Relaxed point defects in ZnAlPSe (R3m)

Each is one defect in a periodic cell, named by the atoms that it adds and removes. Nearby atoms may have rearranged, and its site needn't be the most stable one. Unless it was free, the lattice is the bulk crystal's, which may come from another functional.

Al in place of one Zn atom (Al13P12Se12Zn11, charge +1), relaxed in r2SCAN:
48
Lattice="-7.848 2.2655 -6.446 -1.962 -7.9294 -6.446 -9.8101 1.1328 6.446" pbc="T T T"
P -9.812 -5.665 -10.598
Al -9.813 -3.374 -9.852
Se -3.9 -6.803 -7.385
Se -13.752 -3.401 -7.398
Se -9.806 -3.404 -7.418
Se -5.89 -3.398 -7.394
Se -7.845 0.029 -7.386
Zn -11.783 -4.531 -6.46
Zn -15.679 -4.566 -6.422
Zn -7.857 -4.538 -6.438
Zn -9.845 -1.154 -6.437
Zn -13.745 -1.141 -6.442
P -15.689 -4.53 -4.095
P -11.775 -4.529 -4.122
P -7.855 -4.535 -4.105
P -3.935 -4.532 -4.101
P -17.656 -1.128 -4.097
P -13.737 -1.134 -4.111
P -9.811 -1.138 -4.114
P -5.893 -1.139 -4.102
P -11.778 2.267 -4.114
Al -13.718 -5.671 -3.428
Al -9.819 -5.668 -3.437
Al -5.895 -5.666 -3.393
Al -15.687 -2.26 -3.392
Al -11.774 -2.263 -3.408
Al -7.854 -2.271 -3.393
Al -3.923 -2.264 -3.402
Al -13.734 1.13 -3.407
Al -9.831 1.121 -3.408
Al -5.865 1.12 -3.404
Se -11.774 -2.257 -0.966
Se -7.859 -2.28 -0.952
Se -3.926 -2.275 -0.964
Se -13.732 1.129 -0.966
Se -9.792 1.14 -0.973
Se -5.882 1.134 -0.97
Se -9.833 -5.678 -0.945
Zn -13.729 -3.354 0.022
Zn -9.833 -3.365 0.021
Zn -15.661 -0.014 0.022
Zn -11.76 0.012 -0.015
Zn -7.847 -0.012 -0.012
Zn -3.956 -0.032 0.009
P -11.774 -0.002 2.322
P -7.848 -0.002 2.325
Al -9.808 -1.117 3.017
Al -9.809 1.136 6.39

Se in place of one P atom (Al23P22Se24Zn23, charge +1), relaxed in r2SCAN:
92
Lattice="0 2.2655 12.892 11.7721 -2.2655 6.446 9.8101 10.1949 0" pbc="T T T"
P 3.935 0.005 2.326
P 5.888 3.396 2.334
P 7.845 6.777 2.326
Se 9.809 10.196 2.318
Al 7.848 2.26 3.039
Al 3.934 2.268 3.056
Al 9.807 5.646 3.055
Al 5.869 5.653 3.051
Al 11.887 8.989 3.09
Se 9.785 -1.118 5.481
Se 3.927 2.265 5.486
Se 7.846 2.269 5.477
Se 11.767 2.273 5.48
Se 5.89 5.66 5.486
Se 9.81 5.654 5.484
Se 13.737 5.661 5.484
Se 7.851 9.061 5.495
Se 11.769 9.061 5.494
Se 15.699 9.071 5.483
Zn 5.891 1.142 6.448
Zn 9.804 1.156 6.438
Zn 13.732 1.168 6.432
Zn 3.923 4.53 6.443
Zn 7.848 4.523 6.449
Zn 11.776 4.533 6.446
Zn 15.696 4.523 6.445
Zn 13.751 7.92 6.449
Zn 17.642 7.911 6.435
Zn 1.974 1.138 6.456
Zn 9.809 7.899 6.454
P 1.962 1.131 8.784
P 5.883 1.132 8.78
P 9.792 1.139 8.773
P 13.749 1.136 8.769
P 3.926 4.526 8.775
P 7.848 4.529 8.781
P 11.772 4.534 8.78
P 15.693 4.529 8.778
P 9.804 7.925 8.781
P 13.732 7.926 8.778
P 17.646 7.935 8.772
Al 7.831 0.002 9.503
Al 11.769 0.138 9.536
Al 1.963 3.4 9.475
Al 5.885 3.397 9.486
Al 9.808 3.412 9.495
Al 13.73 3.408 9.49
Al 19.5 6.724 9.538
Al 7.84 6.791 9.489
Al 11.768 6.796 9.489
Al 15.681 6.788 9.493
Al 9.807 10.189 9.473
Al 13.733 10.188 9.486
Se 7.832 -0.002 11.932
Se 11.771 -0.003 11.94
Se 1.989 3.418 11.932
Se 5.89 3.405 11.926
Se 9.805 3.397 11.931
Se 13.741 3.4 11.925
Se 7.851 6.785 11.93
Se 11.778 6.791 11.928
Se 15.694 6.79 11.928
Se 9.807 10.164 11.928
Se 13.736 10.194 11.927
Zn 3.947 2.254 12.88
Zn 7.839 2.262 12.887
Zn 11.776 2.287 12.888
Zn 5.884 5.667 12.892
Zn 9.818 5.659 12.893
Zn 13.735 5.656 12.895
Zn 17.641 5.652 12.901
Zn 7.823 9.04 12.882
Zn 15.684 9.047 12.895
Zn 11.79 9.051 12.882
Zn 19.595 9.074 12.893
P 7.849 2.261 15.221
P 11.775 2.265 15.221
P 9.811 5.659 15.226
P 13.735 5.659 15.227
P 17.655 5.661 15.229
P 11.771 9.042 15.218
P 15.698 9.058 15.227
P 19.62 9.061 15.224
Al 5.898 1.123 15.937
Al 9.81 1.133 15.916
Al 11.772 4.529 15.931
Al 15.693 4.523 15.93
Al 13.745 7.915 15.94
Al 17.656 7.923 15.93
Se 15.702 4.534 18.37
Se 17.656 7.924 18.371
Zn 11.772 -0.001 19.12

P in place of one Se atom (Al23P24Se22Zn23, charge -1), relaxed in r2SCAN:
92
Lattice="0 2.2655 12.892 11.7721 -2.2655 6.446 9.8101 10.1949 0" pbc="T T T"
P 3.918 -0.001 2.322
P 5.886 3.399 2.33
P 7.846 6.793 2.313
P 9.808 10.199 2.314
Al 3.922 2.261 3.035
Al 7.848 2.264 3.033
Al 5.894 5.67 3.033
Al 9.809 5.676 3.025
Al 11.756 9.053 3.028
Se 9.824 -1.129 5.492
Se 3.919 2.265 5.477
Se 7.845 2.275 5.477
Se 11.769 2.269 5.483
Se 5.889 5.667 5.482
Se 9.812 5.67 5.473
Se 13.733 5.671 5.484
Se 7.858 9.067 5.48
Se 11.766 9.061 5.477
Se 15.697 9.065 5.482
Zn 5.883 1.14 6.442
Zn 9.803 1.125 6.44
Zn 13.724 1.114 6.442
Zn 3.924 4.527 6.442
Zn 7.857 4.538 6.443
Zn 11.767 4.536 6.441
Zn 15.708 4.534 6.436
Zn 17.672 7.918 6.428
Zn 1.956 1.124 6.46
Zn 9.81 7.926 6.466
Zn 13.728 7.938 6.452
P 1.955 1.13 8.785
P 5.884 1.133 8.776
P 9.809 1.13 8.776
P 13.731 1.13 8.779
P 3.925 4.528 8.779
P 7.854 4.531 8.778
P 11.771 4.531 8.778
P 15.695 4.53 8.776
P 9.811 7.938 8.792
P 13.732 7.93 8.787
P 17.662 7.926 8.772
Al 7.843 -0.005 9.483
Al 11.768 -0.014 9.483
Al 1.962 3.387 9.504
Al 5.89 3.398 9.486
Al 9.81 3.392 9.491
Al 13.731 3.396 9.486
Al 7.858 6.798 9.505
Al 11.76 6.798 9.504
Al 15.696 6.798 9.486
Al 19.631 6.787 9.478
Al 13.723 10.201 9.501
Al 9.808 10.197 9.61
Se 7.851 -0.007 11.924
Se 11.776 0.003 11.928
Se 1.948 3.397 11.936
Se 5.885 3.402 11.926
Se 9.809 3.402 11.932
Se 13.738 3.405 11.928
Se 7.842 6.816 11.938
Se 11.781 6.814 11.937
Se 15.705 6.794 11.93
P 9.816 10.2 11.926
Se 13.731 10.185 11.934
Zn 8 9.154 12.844
Zn 11.629 9.155 12.845
Zn 9.808 12.292 12.847
Zn 3.912 2.26 12.87
Zn 7.841 2.257 12.884
Zn 11.776 2.27 12.893
Zn 5.896 5.675 12.885
Zn 9.809 5.688 12.876
Zn 13.725 5.68 12.89
Zn 17.673 5.668 12.9
Zn 15.682 9.064 12.888
Zn 19.626 9.066 12.906
P 7.846 2.263 15.22
P 11.771 2.263 15.229
P 9.81 5.665 15.218
P 13.736 5.664 15.227
P 17.663 5.665 15.234
P 11.776 9.059 15.206
P 15.697 9.062 15.225
P 19.627 9.061 15.233
Al 5.877 1.134 15.93
Al 11.769 4.529 15.931
Al 15.698 4.53 15.935
Al 13.724 7.937 15.929
Al 17.664 7.938 15.948
Al 9.805 1.123 15.95
Se 15.691 4.529 18.377
Se 17.668 7.918 18.381
